Relaxed surfaces of GeSc5Ta18S36 (P312)

Miller indices refer to the conventional cell with roughly a = 5.8 Å, c = 39.1 Å. A slab's termination, or an adsorbate's site, needn't be the most stable one. Unless it was free, the lattice is the bulk crystal's, which may come from another functional.

A (20-25) slab (5 Ge, 180 S, 25 Sc and 90 Ta atoms), relaxed in r2SCAN+rVV10 with the first 158 atoms held:
300
Lattice="5.7497 0 0 2.8748 82.0274 0 0 0 29.6802" pbc="T T F"
S 1.932 11.014 11.797
Ta 5.75 33.023 11.845
S 4.807 38.448 11.831
S 7.655 65.62 11.764
Ta 2.875 5.851 11.899
S 4.787 27.858 11.924
Ta 2.875 60.438 11.868
S 1.906 0.672 12.01
S 7.682 55.277 11.97
S 0.97 17.678 12.194
S 3.837 45.112 12.194
S 6.687 72.282 12.156
Ta 5.75 12.522 12.282
S 3.841 34.507 12.331
Ta 2.875 39.942 12.307
S 6.692 61.948 12.344
Ta 5.75 67.116 12.253
S 0.963 7.339 12.389
Sc 5.75 56.861 12.47
S 1.912 24.346 12.581
S 4.779 51.778 12.581
Ta 2.875 73.779 12.633
S 7.659 79.214 12.609
S 1.912 14.017 12.741
Ta 2.875 19.181 12.661
Ta 5.75 46.596 12.684
S 7.654 68.611 12.742
S 4.813 41.439 12.783
S 6.719 31.022 12.93
Sc 2.875 63.536 12.854
S 3.846 3.837 13.012
Ta 5.75 25.843 13.041
S 3.817 58.442 12.978
S 0.97 20.684 13.128
Ta 2.875 53.274 13.07
S 6.693 75.273 13.109
Ta 5.75 80.698 13.095
S 3.817 48.106 13.161
Sc 2.875 43.004 13.282
S 4.788 10.504 13.398
Ta 2.875 32.519 13.426
S 1.909 37.94 13.425
S 4.807 65.114 13.353
Ta 5.75 5.34 13.478
S 1.933 27.348 13.526
Ta 5.75 59.952 13.455
S 4.781 0.179 13.557
S 4.779 54.771 13.558
S 3.837 17.182 13.749
Sc 5.75 49.682 13.667
Ge 2.875 76.99 13.656
S 6.691 44.601 13.796
Ta 2.875 66.622 13.837
S 3.844 71.773 13.756
S 3.845 6.843 13.944
Ta 2.875 12 13.857
S 6.716 34.011 13.887
Ta 5.75 39.433 13.886
S 3.837 61.438 13.945
Sc 5.75 28.947 14.03
S 4.78 23.85 14.136
Ta 5.75 18.668 14.24
S 1.932 51.272 14.169
Ta 5.75 73.281 14.217
S 4.807 78.706 14.203
S 4.807 13.507 14.342
Ta 2.875 46.109 14.271
S 4.787 68.116 14.296
S 1.906 40.93 14.383
S 3.812 30.513 14.529
S 0.962 3.342 14.566
Ta 2.875 25.347 14.625
S 6.72 57.936 14.567
S 3.817 20.179 14.716
Ta 5.75 52.78 14.654
S 3.841 74.765 14.703
Ta 2.875 80.2 14.679
Sc 2.875 15.091 14.842
S 6.713 47.597 14.762
S 1.905 10.009 14.953
Ta 5.75 32.01 15.006
S 4.784 37.445 14.981
Ta 2.875 59.439 15.033
S 7.662 64.604 14.953
Ta 2.875 4.826 15.056
S 4.779 26.842 15.114
S 1.912 54.275 15.114
Sc 5.75 21.766 15.227
S 4.813 81.697 15.156
S 6.719 71.28 15.302
Ta 5.75 11.505 15.442
S 0.942 16.672 15.351
S 3.846 44.095 15.384
Ta 5.75 66.101 15.413
S 0.942 6.337 15.533
S 3.818 33.504 15.482
Ta 2.875 38.929 15.468
S 6.72 60.942 15.5
Sc 5.75 1.235 15.654
S 1.933 23.344 15.725
Ta 2.875 18.183 15.827
S 4.788 50.762 15.77
Ta 2.875 72.777 15.798
S 7.659 78.199 15.797
S 1.905 13.001 15.931
S 4.781 40.437 15.929
Ta 5.75 45.598 15.85
S 7.683 67.606 15.898
Sc 2.875 7.912 16.039
Ge 5.75 35.22 16.028
S 6.718 30.003 16.128
S 3.837 57.441 16.122
S 3.817 2.832 16.168
Ta 5.75 24.852 16.21
Ta 2.875 52.258 16.23
S 0.962 19.669 16.317
S 3.845 47.101 16.317
S 6.716 74.269 16.26
Ta 5.75 79.691 16.258
Sc 5.75 69.205 16.402
S 4.807 9.503 16.541
S 4.78 64.108 16.508
Ta 5.75 4.34 16.643
Ta 2.875 31.512 16.589
S 1.932 36.937 16.575
Ta 5.75 58.927 16.612
S 1.913 26.347 16.668
S 4.807 53.765 16.715
S 7.656 81.188 16.755
S 3.845 16.166 16.939
S 6.712 43.6 16.938
S 3.812 70.771 16.901
Ta 2.875 11.01 17.026
Ta 2.875 65.605 16.997
S 3.838 5.827 17.134
S 6.716 32.996 17.076
Ta 5.75 38.431 17.051
S 3.817 60.437 17.088
Sc 2.875 55.349 17.214
S 4.787 22.834 17.325
S 1.905 50.267 17.326
Ta 5.75 17.67 17.406
Ta 2.875 45.084 17.429
Ta 5.75 72.268 17.378
S 4.784 77.703 17.353
S 4.787 12.506 17.486
S 1.938 39.928 17.528
S 4.779 67.1 17.486
Sc 5.75 62.024 17.599
S 3.844 29.511 17.674
S 6.692 56.93 17.723
S 0.971 2.326 17.756
Ta 2.875 24.331 17.786
Ta 5.75 51.763 17.814
Ta 2.875 79.187 17.84
S 3.845 19.173 17.873
S 6.692 46.595 17.906
S 3.818 73.762 17.854
S 3.866 19.086 7.329
S 4.766 25.763 7.71
S 4.808 80.75 7.764
S 0.978 5.307 8.123
S 3.791 32.473 8.075
Ta 5.404 20.529 8.189
S 3.806 22.29 8.292
S 1.899 11.958 8.517
S 4.744 28.928 8.539
Ta 3.146 27.122 8.559
Ta 0.123 0.084 8.699
S 1.921 1.702 8.746
Ta 2.546 6.7 9.001
S 1.005 18.657 9.016
Ta 5.455 33.938 9.007
S 3.777 35.607 9.03
Ge 5.536 78.888 8.973
S 0.947 8.47 9.123
Ta 6.029 13.302 9.388
S 1.84 15.14 9.375
Ta 2.897 20.169 9.443
S 1.796 25.285 9.412
Sc 3.031 30.46 9.381
S 7.693 80.085 9.45
S 3.834 59.344 9.729
S 3.892 4.83 9.824
Ta 5.696 26.838 9.813
S 6.727 31.986 9.771
Ta 5.795 81.706 9.902
S 0.977 21.679 9.964
S 2.007 38.924 10.097
S 4.884 66.063 10.075
S 4.684 11.462 10.238
Sc 5.81 16.601 10.193
Ta 2.887 33.517 10.231
Ta 5.773 6.352 10.258
S 1.811 28.385 10.294
Sc 2.932 23.245 10.419
S 3.755 72.743 10.439
S 4.789 1.244 10.474
S 6.677 45.568 10.513
Ta 2.82 13.006 10.629
S 3.813 18.163 10.604
Ta 5.359 60.801 10.58
S 6.717 35.04 10.749
S 3.774 62.565 10.714
S 3.849 7.849 10.79
Sc 2.778 2.768 10.85
S 1.948 52.264 10.925
S 4.803 24.858 11.003
Ta 6.103 40.314 11.017
Ta 3.316 67.435 10.951
S 4.8 69.303 10.96
S 4.68 14.537 11.143
Ta 5.75 19.686 11.077
Ge 2.913 36.733 11.138
S 1.951 42.068 11.149
S 4.747 79.695 11.08
Sc 5.802 9.404 11.237
S 0.915 4.348 11.427
Ta 2.854 26.364 11.442
S 3.849 31.504 11.421
Ta 2.479 46.974 11.381
S 6.746 58.928 11.381
Ta 5.401 74.22 11.363
S 3.765 75.9 11.439
S 6.649 48.743 11.542
Ta 2.848 81.207 11.508
S 3.825 21.169 11.571
Ta 6.025 53.61 11.722
Sc 2.962 70.747 11.732
Ta 2.684 58.507 17.944
Sc 5.631 41.515 18.003
Ta 2.913 3.816 18.242
S 1.916 9 18.175
S 4.811 25.84 18.248
Ta 5.722 31.024 18.172
S 4.875 36.315 18.231
Ta 3.246 37.991 18.318
S 7.611 53.292 18.296
S 7.655 63.406 18.319
Ta 6.205 65.291 18.302
S 4.775 80.714 18.268
Sc 2.959 48.1 18.356
S 1.029 15.641 18.461
S 6.672 70.142 18.538
S 0.997 5.313 18.648
Ta 5.724 10.496 18.632
S 3.83 32.542 18.595
Ge 5.71 75.483 18.559
S 3.789 43.026 18.682
Ta 5.532 44.659 18.749
Ta 2.521 71.896 18.666
Sc 2.919 27.447 18.832
S 6.624 59.933 18.763
S 1.828 22.308 18.945
S 7.65 77.181 18.942
Ta 2.848 17.175 19.024
S 1.904 12.022 19.07
S 4.777 49.594 19.139
Ta 3.308 51.463 19.101
S 7.77 66.664 19.18
S 3.918 1.767 19.324
S 6.741 29.043 19.349
S 4.865 39.479 19.261
Ta 5.707 23.853 19.43
Sc 5.66 13.645 19.517
S 0.972 18.753 19.451
Ta 5.728 78.703 19.455
S 3.741 46.072 19.597
S 6.618 73.286 19.588
Ta 2.925 30.585 19.738
Ta 5.728 3.342 19.845
S 4.684 8.485 19.788
S 1.81 25.401 19.824
Sc 3.02 20.22 19.914
S 7.636 80.236 19.91
S 4.846 52.882 19.968
S 6.751 32.068 20.246
S 3.876 4.941 20.269
Ta 2.829 10.048 20.272
S 3.849 15.133 20.269
Ta 5.593 16.777 20.265
Sc 5.568 81.774 20.341
S 4.677 11.604 20.65
Sc 5.944 6.416 20.677
S 4.753 21.758 20.705
Ta 3.16 23.57 20.678
S 4.844 76.61 20.661
Ta 3.171 78.288 20.678
S 3.854 28.452 20.907
S 0.98 1.338 21.129
Ta 2.741 2.971 21.082
S 3.785 18.168 21.142
Ta 5.37 30.29 21.081
Ta 6.005 9.758 21.512
S 4.776 24.933 21.531
S 1.871 7.972 21.562
S 4.825 79.751 21.628
S 0.938 4.375 21.939
S 3.794 31.667 21.918
S 1.864 11.165 22.334

A (20-23) slab (5 Ge, 180 S, 25 Sc and 90 Ta atoms), relaxed in r2SCAN+rVV10 with the first 111 atoms held:
300
Lattice="5.7497 0 0 2.8748 79.5725 0 0 0 27.1125" pbc="T T F"
S 3.844 32.905 11.337
S 6.72 59.517 11.347
S 0.971 6.554 11.363
Sc 2.875 24.619 11.424
Sc 5.75 51.214 11.438
S 1.933 16.313 11.531
S 4.813 42.925 11.543
S 7.683 69.277 11.516
Ta 2.875 8.101 11.647
Ta 5.75 34.457 11.615
Ta 2.875 61.065 11.631
S 4.807 26.245 11.731
S 1.932 52.854 11.747
Sc 5.75 17.946 11.839
Sc 5.75 70.925 11.826
S 4.784 79.475 11.756
S 0.97 9.649 11.931
S 3.841 35.989 11.921
Sc 2.875 44.539 11.852
S 6.72 62.613 11.915
Ta 2.875 27.8 12.032
Ta 5.75 54.408 12.048
Ta 5.75 1.434 12.063
S 3.812 72.539 12.134
S 3.817 19.576 12.155
S 6.691 46.186 12.172
S 1.906 2.987 12.341
S 4.787 29.339 12.309
S 7.662 55.948 12.326
Ta 5.75 21.132 12.448
Ta 5.75 74.082 12.429
Ta 2.875 47.74 12.464
S 4.78 65.877 12.539
S 4.779 12.913 12.555
S 1.909 39.528 12.598
S 3.818 75.622 12.723
S 3.837 22.666 12.757
S 6.713 49.275 12.773
Ta 2.875 67.421 12.846
Ta 2.875 14.457 12.862
S 6.719 32.6 12.931
Ta 5.75 41.065 12.878
S 3.837 59.211 12.95
S 3.837 6.248 12.966
Ge 5.75 77.391 13.062
S 4.779 16.001 13.169
Ta 2.875 34.146 13.245
S 1.906 42.61 13.192
S 4.779 68.964 13.153
Ta 5.75 7.78 13.275
Ta 5.75 60.744 13.259
S 1.912 25.93 13.381
S 4.788 52.538 13.397
S 7.682 79.161 13.4
S 6.716 35.682 13.525
S 3.817 9.336 13.569
S 3.817 62.301 13.552
Ta 2.875 1.128 13.694
Ta 5.75 27.471 13.659
Ta 2.875 54.078 13.675
S 0.97 19.263 13.792
S 3.846 45.873 13.809
S 6.718 72.223 13.782
Sc 5.75 10.961 13.883
Sc 5.75 63.938 13.87
S 4.813 2.672 13.989
S 1.933 29.023 13.961
S 4.807 55.632 13.977
Ta 2.875 20.812 14.076
Ta 5.75 47.42 14.092
Ta 2.875 73.776 14.06
S 1.932 12.6 14.192
S 4.784 39.221 14.202
S 7.682 65.564 14.177
Sc 2.875 4.285 14.297
Sc 5.75 30.671 14.271
Sc 2.875 57.265 14.284
S 0.97 22.36 14.361
S 3.845 48.968 14.376
S 6.716 75.308 14.367
Ta 5.75 14.154 14.494
Ta 2.875 40.753 14.508
Ta 5.75 67.119 14.478
S 0.942 5.932 14.617
S 3.812 32.285 14.579
S 6.692 58.895 14.6
S 1.912 15.694 14.772
S 4.781 42.306 14.786
S 7.662 68.657 14.755
Ta 2.875 7.486 14.909
Ta 5.75 33.828 14.874
Ta 2.875 60.451 14.893
S 4.78 25.623 14.984
S 1.905 52.232 15.001
S 4.784 78.847 15.043
S 0.963 9.021 15.219
S 3.818 35.368 15.169
S 6.712 61.985 15.203
Ta 5.75 0.811 15.323
Ta 2.875 27.167 15.291
Ta 5.75 53.775 15.307
S 3.837 18.957 15.395
S 6.712 45.566 15.411
S 3.844 71.919 15.377
Ge 5.75 37.138 15.507
S 1.906 2.357 15.637
S 4.779 28.71 15.598
S 7.654 55.319 15.614
Ta 5.75 20.491 15.705
Ta 2.875 47.098 15.721
Ta 5.75 73.465 15.691
S 6.295 22.149 6.907
S 3.425 48.736 6.92
S 6.332 75.801 7.105
S 4.955 3.507 7.375
S 1.938 13.743 7.543
S 7.692 66.709 7.515
S 4.789 40.295 7.655
Ge 8.571 78.968 7.94
S 0.968 7.147 7.997
Ta 2.604 21.959 7.975
S 3.784 33.494 7.95
Ta 5.484 48.564 7.991
S 6.653 60.118 7.986
S 7.625 69.99 8.142
S 1.86 17.015 8.151
Ta 3.308 41.916 8.229
Ta 8.425 75.815 8.151
Ta 6.064 15.355 8.279
S 4.793 43.654 8.254
Ta 6.085 68.331 8.26
S 2.001 0.474 8.372
S 4.778 26.741 8.371
S 7.65 53.357 8.391
S 0.983 10.236 8.495
S 3.791 36.632 8.536
S 6.698 63.222 8.485
S 3.798 73.757 8.517
Ta 2.748 8.605 8.719
Ta 5.537 35.003 8.69
Ta 2.708 61.605 8.694
Ta 0.124 1.983 8.831
S 3.85 20.166 8.792
S 4.751 30.008 8.805
S 6.727 46.772 8.81
S 7.624 56.617 8.83
Sc 2.696 64.875 9.033
S 1.98 3.548 9.132
Sc 5.811 5.101 9.147
Sc 2.681 11.908 9.07
Ta 3.176 28.206 9.067
Ta 6.041 54.818 9.088
Ta 5.839 21.73 9.24
S 4.725 13.5 9.294
S 1.867 40.169 9.259
Ta 2.965 48.334 9.256
S 4.731 66.472 9.271
Ta 5.814 75.026 9.312
S 3.865 23.366 9.393
Sc 3.023 31.629 9.446
S 6.744 49.972 9.407
Sc 5.891 58.233 9.452
Ta 2.82 68.053 9.54
Ta 2.821 15.091 9.552
Ta 5.689 41.684 9.619
S 6.704 33.139 9.694
S 3.839 59.741 9.731
S 3.869 6.749 9.774
S 4.714 16.637 9.877
Ta 2.831 34.752 9.94
S 1.879 43.246 9.859
S 4.719 69.6 9.857
S 3.992 76.629 9.908
Ta 5.73 8.383 9.989
Ta 5.705 61.365 9.969
S 4.764 0.143 10.137
S 1.808 26.495 10.13
S 4.684 53.099 10.149
S 3.929 10.021 10.305
Ta 5.709 28.08 10.329
S 6.693 36.35 10.305
Ta 2.838 54.688 10.344
S 3.888 62.978 10.318
S 6.675 72.957 10.356
Ta 2.862 1.711 10.471
S 0.966 19.862 10.481
Ge 3.033 37.943 10.485
S 3.841 46.47 10.502
S 1.831 29.663 10.641
S 4.793 3.233 10.709
S 4.705 56.274 10.662
Ta 2.882 21.424 10.826
Ta 5.758 48.031 10.841
Ta 2.9 74.476 10.799
S 1.893 13.222 10.985
S 4.813 39.84 10.98
S 7.647 66.18 10.965
S 0.933 23.009 11.103
S 3.808 49.615 11.118
Ta 5.727 14.76 11.218
Ta 2.877 41.379 11.237
Ta 5.734 67.724 11.202
S 6.807 76.035 11.23
S 4.763 12.262 15.849
S 1.946 38.865 15.832
S 4.764 65.226 15.835
S 3.819 22.064 15.999
S 6.693 48.672 16.016
S 3.851 75.021 15.982
Ta 2.896 13.851 16.106
Ta 5.749 40.447 16.134
Ta 2.899 66.816 16.089
S 3.912 5.577 16.211
S 6.789 31.94 16.226
S 3.917 58.536 16.188
S 4.839 15.435 16.383
Sc 5.753 23.697 16.426
S 1.947 42.01 16.429
Sc 2.882 50.297 16.432
S 4.845 68.398 16.369
Ta 5.785 7.114 16.536
Ta 2.964 33.499 16.496
Ta 5.78 60.073 16.52
Sc 2.884 17.002 16.824
S 1.939 25.397 16.804
Sc 5.794 43.625 16.794
S 4.818 51.999 16.812
Sc 2.909 69.979 16.812
Ta 2.802 0.487 16.884
S 3.879 8.626 16.949
Ta 5.642 26.861 16.863
S 6.759 34.987 16.902
Ta 2.773 53.467 16.877
S 3.888 61.595 16.929
S 7.728 78.667 16.906
S 6.713 71.575 16.996
S 0.984 18.646 17.052
S 3.861 45.255 17.067
S 4.638 2.145 17.208
S 1.766 28.465 17.179
S 4.657 55.07 17.215
S 1.823 11.989 17.421
Ta 2.922 20.193 17.386
Ta 5.797 46.801 17.402
S 7.576 64.953 17.403
Ta 2.872 73.142 17.358
S 1.072 5.096 17.64
S 1.033 21.74 17.647
S 3.982 31.442 17.599
S 4.748 38.509 17.602
S 6.845 58.042 17.618
S 6.738 74.761 17.598
Ta 5.658 13.605 17.679
Ta 2.759 40.128 17.701
S 3.906 48.347 17.664
Ta 5.663 66.568 17.665
Ge 3.199 76.372 17.958
Ta 2.845 6.658 18.11
Ta 5.611 33.158 18.066
Ta 2.871 59.625 18.087
S 1.975 14.987 18.167
S 4.717 41.726 18.185
S 7.731 67.954 18.152
Ta 0.495 0.63 18.373
Ta 3.302 26.948 18.36
Ta 6.186 53.52 18.376
Sc 2.455 9.89 18.536
S 4.845 25.14 18.452
S 1.987 51.728 18.459
Sc 2.451 62.849 18.514
S 3.835 34.542 18.553
Ta 5.552 72.937 18.625
S 4.864 78.409 18.612
S 0.913 8.021 18.718
Ta 5.411 19.993 18.688
Ta 2.533 46.597 18.7
S 6.675 60.969 18.704
S 3.838 18.207 18.776
Sc 2.212 30.382 18.803
S 6.707 44.811 18.793
S 3.849 71.235 18.755
Sc 5.139 3.933 18.899
Sc 5.188 56.911 18.893
Ta 6.01 39.916 18.98
Ta 3.359 13.101 19.11
Ta 3.361 66.062 19.093
S 3.864 21.501 19.383
S 6.741 48.11 19.401
S 3.824 74.397 19.361
S 5.044 14.444 19.879
S 6.694 32.2 19.877
S 5.049 67.4 19.867
S 3.752 5.706 19.976
S 3.431 28.572 20.003
S 2.303 39.489 19.994
S 3.766 58.624 19.953
S 0.608 2.215 20.095
S 6.341 55.076 20.081
S 3.402 64.079 20.332
S 3.406 11.121 20.353
